Relaxed structures from a DFT study of interstitial He at the 1/2⟨111⟩ 71° mixed dislocation in W (Im-3m)

They can include metastable forms and reference structures, such as a clean host or a free molecule. Learned potentials proposed many of the starting structures, and made any amorphous part.

The defect in the dipole's cell (HeW609), relaxed in PBEsol with the first 417 atoms held:
610
Lattice="37.532 0 -0.4553 1.2473 31.2353 0.4388 0 0 8.1959" pbc="T T T"
W 36.922 8.81 -0.157
W 33.022 10.916 -0.154
W 36.726 13.341 -0.213
W 33.29 2.059 -0.055
W 29.279 4.149 -0.1
W 21.42 4.219 -0.142
W 37.208 4.397 -0.07
W 25.363 6.362 -0.116
W 33.159 6.452 -0.11
W 17.566 6.561 -0.118
W 29.231 8.595 -0.12
W 21.526 8.669 -0.101
W 25.385 10.83 -0.106
W 17.797 11.057 -0.054
W 29.192 13.066 -0.135
W 21.614 13.177 -0.065
W 37.399 0.061 0.01
W 13.908 8.953 -0.039
W 6.756 9.249 0.12
W 10.371 11.446 0.058
W 6.653 13.708 0.131
W 2.994 11.273 0.212
W 3.523 6.744 0.343
W 3.838 2.419 0.469
W 7.911 0.322 0.568
W 7.907 4.784 0.565
W 15.943 0.062 0.672
W 20.04 2.066 0.737
W 11.978 2.424 0.666
W 35.546 11.012 0.735
W 35.432 15.554 0.689
W 24.043 4.155 0.781
W 31.907 4.207 0.823
W 16.131 4.413 0.751
W 27.957 6.356 0.797
W 20.171 6.474 0.792
W 35.771 6.537 0.798
W 12.288 6.76 0.789
W 24.091 8.611 0.802
W 31.803 8.641 0.783
W 16.423 8.842 0.838
W 27.934 10.818 0.79
W 20.313 10.959 0.836
W 24.13 13.098 0.822
W 31.718 13.124 0.751
W 35.968 2.169 0.872
W 12.826 11.303 0.92
W 16.62 13.393 0.892
W 20.399 15.504 0.876
W 16.709 17.959 0.935
W 9.076 9.259 1.008
W 9.16 13.718 0.997
W 12.926 15.843 0.955
W 9.161 18.182 1.005
W 5.337 20.39 1.029
W 12.977 20.359 0.983
W 1.452 22.523 1.033
W 16.852 22.491 0.982
W 9.16 22.655 1.008
W 13.052 24.835 1.013
W 5.264 24.85 1.003
W 1.271 26.945 0.972
W 17.036 26.93 1.043
W 9.16 27.111 1.008
W 5.193 29.272 0.968
W 13.122 29.267 1.047
W 5.451 11.428 1.072
W 1.678 13.475 1.123
W 5.385 15.907 1.051
W 1.591 18.018 1.079
W 1.912 8.925 1.174
W 2.36 4.516 1.311
W 6.277 6.861 1.318
W 2.561 0.18 1.399
W 6.558 2.53 1.437
W 10.575 0.283 1.526
W 14.682 2.297 1.61
W 10.719 4.663 1.593
W 34.229 13.221 1.635
W 37.92 15.684 1.569
W 26.66 4.128 1.707
W 18.784 4.309 1.671
W 34.549 4.293 1.742
W 22.768 6.404 1.702
W 30.556 6.389 1.712
W 14.949 6.658 1.708
W 26.66 8.584 1.707
W 18.968 8.748 1.732
W 34.368 8.715 1.682
W 30.483 10.849 1.685
W 22.843 10.88 1.731
W 26.659 13.057 1.709
W 11.452 9.096 1.848
W 15.3 11.17 1.795
W 19.111 13.28 1.779
W 15.421 15.735 1.838
W 7.911 11.514 1.931
W 11.654 13.638 1.864
W 7.902 15.95 1.929
W 11.69 18.141 1.892
W 15.507 20.279 1.878
W 7.886 20.421 1.924
W 4.017 22.598 1.932
W 11.729 22.629 1.912
W 15.649 24.765 1.923
W 7.863 24.883 1.917
W 3.912 27.032 1.891
W 11.777 27.084 1.933
W 7.839 29.327 1.903
W 4.376 9.074 2.019
W 4.16 13.613 1.998
W 4.102 18.114 1.963
W 15.78 29.173 1.978
W 0.517 11.131 2.072
W 0.861 6.637 2.158
W 5.245 0.282 2.342
W 1.129 2.289 2.257
W 5.096 4.655 2.27
W 9.261 2.533 2.429
W 13.256 0.18 2.469
W 17.369 2.176 2.541
W 9.531 6.867 2.54
W 36.726 13.341 2.519
W 29.279 4.149 2.632
W 21.42 4.219 2.59
W 13.451 4.529 2.555
W 25.363 6.362 2.616
W 33.159 6.452 2.622
W 17.566 6.561 2.614
W 29.231 8.595 2.612
W 21.526 8.669 2.631
W 36.922 8.81 2.575
W 25.385 10.83 2.626
W 33.022 10.916 2.578
W 29.192 13.066 2.597
W 37.399 0.061 2.742
W 33.29 2.059 2.677
W 37.208 4.397 2.662
W 13.908 8.953 2.693
W 17.797 11.057 2.678
W 21.614 13.177 2.667
W 14.137 13.515 2.74
W 17.91 15.619 2.723
W 10.371 11.446 2.79
W 10.42 15.925 2.807
W 14.206 18.062 2.78
W 6.628 18.173 2.849
W 10.435 20.409 2.82
W 6.588 22.644 2.835
W 14.294 22.57 2.815
W 2.66 24.786 2.824
W 10.456 24.877 2.831
W 6.541 27.09 2.815
W 2.529 29.18 2.769
W 10.478 29.326 2.844
W 6.756 9.249 2.852
W 2.994 11.273 2.944
W 6.653 13.708 2.863
W 2.88 15.809 2.904
W 2.798 20.323 2.869
W 14.401 27.02 2.856
W 3.523 6.744 3.075
W 3.838 2.419 3.201
W 7.911 0.322 3.3
W 7.907 4.784 3.297
W 15.943 0.062 3.404
W 11.978 2.424 3.398
W 35.432 15.554 3.421
W 20.04 2.066 3.469
W 24.043 4.155 3.513
W 16.131 4.413 3.483
W 27.957 6.356 3.529
W 20.171 6.474 3.524
W 35.771 6.537 3.53
W 12.288 6.76 3.521
W 24.091 8.611 3.534
W 31.803 8.641 3.515
W 27.934 10.818 3.522
W 35.546 11.012 3.467
W 31.718 13.124 3.483
W 35.968 2.169 3.604
W 31.907 4.207 3.555
W 16.423 8.842 3.57
W 20.313 10.959 3.568
W 24.13 13.098 3.554
W 16.62 13.393 3.624
W 20.399 15.504 3.608
W 9.076 9.259 3.741
W 12.826 11.303 3.652
W 9.16 13.718 3.729
W 12.926 15.843 3.687
W 16.709 17.959 3.667
W 9.161 18.182 3.737
W 12.977 20.359 3.715
W 16.852 22.491 3.714
W 9.16 22.655 3.74
W 13.052 24.835 3.745
W 5.264 24.85 3.735
W 1.271 26.945 3.704
W 9.16 27.111 3.74
W 5.193 29.272 3.7
W 5.451 11.428 3.804
W 5.385 15.907 3.783
W 1.591 18.018 3.811
W 5.337 20.39 3.761
W 1.452 22.523 3.765
W 17.036 26.93 3.775
W 13.122 29.267 3.779
W 1.912 8.925 3.906
W 1.678 13.475 3.855
W 2.36 4.516 4.043
W 6.277 6.861 4.05
W 2.561 0.18 4.131
W 6.558 2.53 4.169
W 10.576 0.283 4.258
W 14.682 2.297 4.342
W 10.719 4.663 4.325
W 37.92 15.684 4.301
W 26.66 4.128 4.439
W 18.784 4.309 4.403
W 22.768 6.404 4.434
W 30.556 6.389 4.444
W 14.949 6.658 4.44
W 26.66 8.584 4.439
W 34.368 8.715 4.414
W 30.483 10.849 4.417
W 26.659 13.057 4.441
W 34.229 13.221 4.367
W 34.549 4.293 4.474
W 18.968 8.748 4.464
W 22.843 10.88 4.463
W 15.3 11.17 4.526
W 19.111 13.28 4.511
W 11.452 9.096 4.58
W 11.655 13.638 4.596
W 15.421 15.735 4.57
W 11.69 18.141 4.624
W 15.507 20.279 4.61
W 11.729 22.629 4.644
W 7.863 24.883 4.649
W 3.912 27.032 4.623
W 7.839 29.327 4.635
W 7.911 11.514 4.663
W 4.16 13.613 4.73
W 7.902 15.95 4.661
W 4.102 18.114 4.695
W 7.886 20.421 4.656
W 4.017 22.598 4.664
W 15.649 24.765 4.655
W 11.777 27.084 4.665
W 15.78 29.173 4.71
W 4.376 9.074 4.751
W 0.517 11.131 4.804
W 0.861 6.637 4.89
W 1.129 2.289 4.989
W 5.096 4.655 5.002
W 5.245 0.282 5.074
W 13.256 0.18 5.201
W 9.261 2.533 5.161
W 17.369 2.176 5.273
W 21.42 4.219 5.322
W 13.451 4.529 5.287
W 25.363 6.362 5.348
W 17.566 6.561 5.346
W 9.53 6.866 5.272
W 29.231 8.595 5.344
W 36.922 8.81 5.307
W 33.022 10.916 5.31
W 29.192 13.066 5.329
W 36.726 13.341 5.251
W 33.29 2.059 5.409
W 29.279 4.149 5.364
W 37.207 4.397 5.394
W 33.159 6.452 5.354
W 21.526 8.669 5.363
W 13.908 8.953 5.425
W 25.385 10.83 5.358
W 17.797 11.057 5.41
W 21.614 13.177 5.399
W 37.399 0.061 5.474
W 10.371 11.446 5.522
W 14.137 13.515 5.472
W 17.91 15.619 5.455
W 10.42 15.925 5.539
W 14.206 18.062 5.511
W 14.294 22.57 5.547
W 6.541 27.09 5.547
W 2.529 29.18 5.501
W 6.756 9.249 5.584
W 6.653 13.708 5.595
W 2.88 15.809 5.636
W 6.628 18.173 5.581
W 2.798 20.323 5.601
W 10.435 20.409 5.552
W 6.588 22.644 5.567
W 2.66 24.786 5.556
W 10.456 24.877 5.563
W 14.401 27.02 5.588
W 10.478 29.326 5.576
W 2.994 11.273 5.676
W 3.523 6.744 5.807
W 3.838 2.419 5.933
W 7.911 0.322 6.032
W 7.907 4.784 6.029
W 15.943 0.062 6.136
W 11.978 2.424 6.13
W 20.04 2.066 6.201
W 24.043 4.155 6.245
W 16.131 4.413 6.215
W 31.803 8.641 6.246
W 35.546 11.012 6.199
W 31.718 13.124 6.215
W 35.432 15.554 6.153
W 35.968 2.169 6.336
W 31.907 4.207 6.287
W 27.957 6.356 6.261
W 20.171 6.474 6.256
W 35.771 6.537 6.262
W 12.288 6.76 6.253
W 24.091 8.611 6.266
W 16.423 8.842 6.302
W 27.934 10.818 6.254
W 20.313 10.959 6.3
W 24.13 13.098 6.286
W 20.399 15.504 6.34
W 12.826 11.303 6.384
W 16.62 13.393 6.356
W 12.926 15.843 6.419
W 16.709 17.959 6.399
W 12.977 20.359 6.447
W 16.852 22.491 6.446
W 1.271 26.945 6.436
W 5.193 29.272 6.432
W 9.076 9.26 6.472
W 5.451 11.428 6.536
W 9.16 13.718 6.46
W 5.385 15.907 6.515
W 1.591 18.018 6.543
W 9.161 18.182 6.469
W 5.337 20.39 6.493
W 1.452 22.523 6.497
W 9.16 22.655 6.472
W 13.052 24.835 6.477
W 5.264 24.85 6.467
W 17.036 26.93 6.507
W 9.16 27.111 6.472
W 13.122 29.267 6.511
W 1.912 8.925 6.638
W 1.678 13.475 6.587
W 2.36 4.516 6.775
W 6.277 6.861 6.782
W 2.561 0.18 6.863
W 6.558 2.53 6.901
W 10.575 0.283 6.99
W 37.92 15.684 7.033
W 14.682 2.297 7.074
W 18.784 4.309 7.135
W 10.719 4.663 7.057
W 34.368 8.715 7.146
W 30.483 10.849 7.149
W 34.229 13.221 7.099
W 26.66 4.128 7.171
W 34.549 4.293 7.206
W 22.768 6.404 7.166
W 30.556 6.389 7.176
W 14.949 6.658 7.172
W 26.66 8.584 7.171
W 18.968 8.748 7.196
W 22.843 10.88 7.195
W 26.659 13.057 7.173
W 19.111 13.28 7.243
W 11.452 9.096 7.312
W 15.3 11.17 7.259
W 11.654 13.638 7.328
W 15.421 15.735 7.302
W 15.507 20.279 7.342
W 7.911 11.514 7.395
W 7.902 15.95 7.393
W 4.102 18.114 7.427
W 11.69 18.141 7.356
W 7.886 20.421 7.388
W 4.017 22.598 7.396
W 11.729 22.629 7.376
W 15.649 24.765 7.387
W 7.863 24.883 7.381
W 3.912 27.032 7.355
W 11.777 27.084 7.397
W 15.78 29.173 7.442
W 7.839 29.327 7.367
W 4.376 9.074 7.483
W 0.517 11.131 7.536
W 4.16 13.613 7.462
W 0.861 6.637 7.622
W 1.129 2.289 7.721
W 5.096 4.655 7.734
W 5.245 0.282 7.806
W 13.256 0.18 7.933
W 9.261 2.532 7.893
W 17.369 2.176 8.005
W 13.451 4.529 8.019
W 9.531 6.866 8.004
W 14.137 13.515 8.204
W 17.91 15.619 8.187
W 14.206 18.062 8.244
W 2.529 29.18 8.234
W 10.42 15.925 8.271
W 6.628 18.173 8.313
W 2.798 20.323 8.333
W 10.435 20.409 8.284
W 6.588 22.644 8.299
W 14.294 22.57 8.279
W 2.66 24.786 8.288
W 10.456 24.877 8.295
W 14.401 27.02 8.32
W 6.541 27.09 8.279
W 10.478 29.326 8.308
W 2.88 15.809 8.368
W 25.343 1.91 -0.129
W 25.997 24.35 0.191
W 22.344 26.72 0.161
W 22.564 31.062 0.246
W 26.563 28.689 0.287
He 27.696 24.04 0.425
W 30.574 30.954 0.375
W 30.766 26.597 0.451
W 34.701 28.958 0.457
W 35.309 20.105 0.638
W 34.981 24.603 0.556
W 31.661 17.626 0.713
W 31.468 22.156 0.671
W 27.979 1.909 0.813
W 27.919 15.288 0.784
W 27.909 19.72 0.781
W 24.165 17.597 0.851
W 20.513 20.065 0.921
W 24.337 22.126 0.878
W 20.846 24.582 1.007
W 25.055 26.598 1.138
W 21.129 28.95 1.106
W 25.249 30.951 1.19
W 29.27 28.698 1.286
W 33.261 31.064 1.317
W 29.779 24.347 1.442
W 33.483 26.732 1.406
W 37.388 29.074 1.387
W 37.809 20.224 1.522
W 33.923 22.312 1.533
W 37.588 24.701 1.459
W 34.143 17.762 1.59
W 30.372 19.811 1.641
W 22.7 1.971 1.667
W 30.625 1.968 1.748
W 30.436 15.331 1.662
W 26.661 17.521 1.716
W 26.715 21.952 1.715
W 22.894 15.394 1.758
W 19.199 17.844 1.822
W 22.986 19.929 1.798
W 19.389 22.394 1.878
W 23.478 24.477 1.934
W 19.68 26.83 1.964
W 19.874 31.181 2.043
W 23.833 28.824 2.054
W 27.91 30.908 2.148
W 27.93 26.43 2.156
W 35.956 31.181 2.25
W 36.156 26.847 2.33
W 31.993 28.829 2.25
W 36.439 22.426 2.414
W 32.341 24.496 2.372
W 32.94 15.43 2.54
W 36.628 17.896 2.471
W 32.83 19.966 2.496
W 25.343 1.909 2.603
W 25.401 15.313 2.639
W 29.167 17.531 2.581
W 29.058 22.006 2.567
W 21.682 17.722 2.706
W 25.445 19.793 2.655
W 18.02 20.18 2.769
W 21.897 22.283 2.76
W 18.246 24.679 2.832
W 26.233 24.371 2.937
W 22.35 26.718 2.893
W 18.448 29.066 2.906
W 26.566 28.689 3.02
W 22.564 31.062 2.979
W 30.574 30.956 3.108
W 30.756 26.603 3.195
W 34.701 28.958 3.19
W 34.981 24.604 3.288
W 31.661 17.627 3.445
W 35.308 20.106 3.371
W 31.449 22.168 3.407
W 27.979 1.909 3.545
W 27.919 15.289 3.516
W 27.911 19.727 3.513
W 24.165 17.598 3.583
W 24.352 22.145 3.612
W 20.514 20.065 3.653
W 20.854 24.582 3.74
W 21.13 28.951 3.837
W 25.081 26.578 3.859
W 25.248 30.953 3.922
W 29.266 28.7 4.015
W 33.261 31.064 4.049
W 29.609 24.372 4.149
W 33.481 26.731 4.137
W 37.388 29.074 4.119
W 37.588 24.701 4.191
W 34.143 17.762 4.32
W 37.809 20.224 4.254
W 33.921 22.313 4.262
W 22.701 1.97 4.4
W 30.436 15.331 4.393
W 26.66 17.521 4.447
W 30.372 19.816 4.366
W 26.735 21.974 4.44
W 30.625 1.967 4.48
W 22.894 15.394 4.49
W 22.989 19.934 4.529
W 19.199 17.844 4.554
W 19.39 22.395 4.609
W 23.506 24.481 4.653
W 19.681 26.83 4.695
W 23.837 28.818 4.785
W 19.875 31.18 4.775
W 27.927 26.425 4.894
W 27.909 30.909 4.881
W 31.994 28.831 4.984
W 35.956 31.181 4.982
W 36.437 22.425 5.145
W 32.34 24.497 5.097
W 36.155 26.847 5.062
W 36.628 17.895 5.203
W 32.831 19.963 5.228
W 25.343 1.91 5.335
W 32.94 15.429 5.272
W 29.169 17.531 5.312
W 29.065 21.998 5.318
W 25.4 15.312 5.371
W 21.682 17.721 5.438
W 25.445 19.793 5.39
W 18.02 20.18 5.501
W 21.897 22.283 5.488
W 26.245 24.36 5.64
W 18.247 24.679 5.563
W 22.349 26.72 5.619
W 18.448 29.066 5.637
W 26.556 28.694 5.749
W 22.564 31.061 5.71
W 30.574 30.956 5.84
W 30.762 26.596 5.914
W 34.701 28.958 5.921
W 34.983 24.603 6.017
W 35.308 20.105 6.102
W 31.463 22.162 6.133
W 27.919 15.289 6.247
W 31.662 17.625 6.176
W 27.91 19.717 6.238
W 27.979 1.91 6.277
W 24.165 17.599 6.314
W 24.352 22.147 6.344
W 20.515 20.066 6.384
W 20.85 24.581 6.468
W 25.082 26.58 6.587
W 21.131 28.949 6.569
W 29.264 28.695 6.748
W 25.247 30.951 6.655
W 33.262 31.065 6.781
W 29.708 24.358 6.858
W 37.588 24.701 6.923
W 33.484 26.732 6.868
W 37.389 29.074 6.852
W 37.809 20.224 6.986
W 33.925 22.31 6.994
W 22.7 1.971 7.131
W 30.436 15.331 7.126
W 34.144 17.762 7.053
W 30.371 19.811 7.099
W 30.625 1.967 7.212
W 22.894 15.394 7.222
W 26.661 17.519 7.179
W 26.733 21.958 7.172
W 19.199 17.844 7.286
W 22.988 19.933 7.26
W 19.387 22.394 7.34
W 23.45 24.475 7.374
W 19.678 26.831 7.426
W 23.834 28.819 7.514
W 19.875 31.18 7.507
W 27.935 26.452 7.614
W 27.91 30.908 7.613
W 31.993 28.829 7.714
W 35.956 31.181 7.714
W 32.364 24.493 7.827
W 36.156 26.846 7.794
W 36.628 17.895 7.935
W 36.438 22.426 7.878
W 32.94 15.429 8.004
W 29.168 17.529 8.044
W 32.832 19.963 7.96
W 29.092 21.957 8.032
W 25.4 15.313 8.103
W 25.444 19.788 8.118
W 21.682 17.721 8.169
W 18.02 20.18 8.233
W 21.892 22.281 8.222
W 18.248 24.678 8.296
W 18.447 29.066 8.369
